Relaxed structures: In0.5Al0.4375Ga0.0625As0.875P0.125/InP on InP(001)

Each layer is strained to the substrate's lattice, and an alloy is one quasirandom cell.

Bulk In0.5Al0.4375Ga0.0625As0.875P0.125, strained in its (001) plane (7 Al, 14 As, 1 Ga, 8 In and 2 P atoms), relaxed in r2SCAN+rVV10:
32
Lattice="8.3226 0 0 0 8.3226 0 0 0 11.5952" pbc="T T T"
In 8.279 4.167 0.633
In 8.283 8.317 0.62
In 4.194 0.041 0.662
Al 4.196 4.134 0.669
As 2.176 4.169 2.043
As 6.136 4.054 2.167
As 2.066 8.315 2.156
As 6.251 0.1 2.282
In 2.111 2.116 3.664
Al 6.217 2.119 3.682
In 2.119 6.206 3.675
In 6.206 6.199 3.692
As 8.226 2.204 5.089
As 4.265 2.087 5.203
As 0.012 6.126 5.204
As 4.154 6.233 5.318
Al 4.19 0.022 6.594
In 8.292 0.035 6.576
Al 0.022 4.127 6.607
Al 4.145 4.133 6.62
P 2.079 4.056 7.879
As 2.182 0.1 7.989
As 6.25 4.161 7.971
As 6.14 8.314 8.09
Al 2.11 2.156 9.327
Al 6.215 2.113 9.369
In 2.072 6.169 9.37
Ga 6.252 6.2 9.404
As 0.007 2.089 10.632
As 4.156 2.204 10.742
P 8.217 6.235 10.74
As 4.265 6.137 10.855

A superlattice of the two layers (9 Al, 22 As, 1 Ga, 38 In and 26 P atoms), relaxed in r2SCAN:
96
Lattice="8.3226 0 0 0 8.3226 0 0 0 35.0547" pbc="T T T"
In 4.192 0.016 0.726
In 8.29 0.013 0.728
Al 4.183 4.144 0.668
In 8.299 4.145 0.725
As 2.203 4.156 2.096
As 6.115 4.062 2.187
As 2.081 8.32 2.23
As 6.239 0.089 2.344
In 2.129 2.119 3.719
Al 6.204 2.128 3.703
In 2.128 6.196 3.712
In 6.204 6.185 3.73
As 8.221 2.21 5.1
As 4.277 2.089 5.242
As 0.014 6.123 5.225
As 4.156 6.23 5.349
Al 4.192 0.021 6.611
In 8.287 0.039 6.58
Al 0.021 4.126 6.617
Al 4.146 4.135 6.638
P 2.078 4.056 7.875
As 2.18 0.101 7.988
As 6.25 4.162 7.969
As 6.14 8.313 8.094
Al 2.112 2.16 9.312
Al 6.214 2.117 9.355
In 2.074 6.168 9.358
Ga 6.253 6.196 9.393
As 0.008 2.095 10.598
As 4.155 2.217 10.719
P 8.218 6.23 10.712
As 4.266 6.129 10.839
In 4.188 0.046 12.205
In 8.274 4.165 12.192
In 8.282 8.32 12.16
Al 4.196 4.132 12.256
As 2.159 4.169 13.606
As 6.152 4.049 13.741
As 2.061 8.316 13.686
As 6.251 0.112 13.801
In 2.081 2.103 15.202
Al 6.235 2.096 15.233
In 2.097 6.22 15.214
In 6.224 6.228 15.212
As 4.251 2.083 16.674
As 8.226 2.104 16.662
As 0 6.225 16.747
As 4.16 6.242 16.784
In 4.173 0.031 18.291
In 8.306 0.025 18.253
In 4.176 4.132 18.293
In 8.305 4.141 18.295
P 2.069 0.024 19.722
P 2.079 4.141 19.735
P 6.249 0.009 19.755
P 6.24 4.156 19.771
In 2.077 2.078 21.22
In 6.245 2.078 21.229
In 2.079 6.247 21.175
In 6.242 6.248 21.213
P 0.002 2.081 22.684
P 4.158 2.08 22.679
P 0.009 6.243 22.66
P 4.151 6.244 22.66
In 0.002 4.168 24.133
In 4.159 4.167 24.132
In 0.003 8.317 24.132
In 4.159 8.318 24.133
P 2.079 4.163 25.597
P 6.244 4.164 25.595
P 2.08 8.321 25.593
P 6.243 8.32 25.59
In 2.077 2.078 27.053
In 6.246 2.078 27.055
In 2.078 6.245 27.054
In 6.246 6.245 27.056
P 0.003 2.07 28.526
P 4.159 2.076 28.51
P 4.16 6.245 28.507
P 0.002 6.252 28.522
In 0.007 4.164 29.968
In 4.156 4.163 29.96
In 0.006 8.319 30.008
In 4.157 8.319 29.972
P 2.085 4.171 31.431
P 6.24 4.163 31.407
P 6.224 8.319 31.447
P 2.101 8.311 31.468
In 2.101 2.095 32.895
In 6.225 2.097 32.878
In 2.104 6.224 32.935
In 6.224 6.223 32.888
P 8.317 2.077 34.309
P 8.303 6.242 34.344
P 4.171 2.173 34.385
P 4.188 6.149 34.423
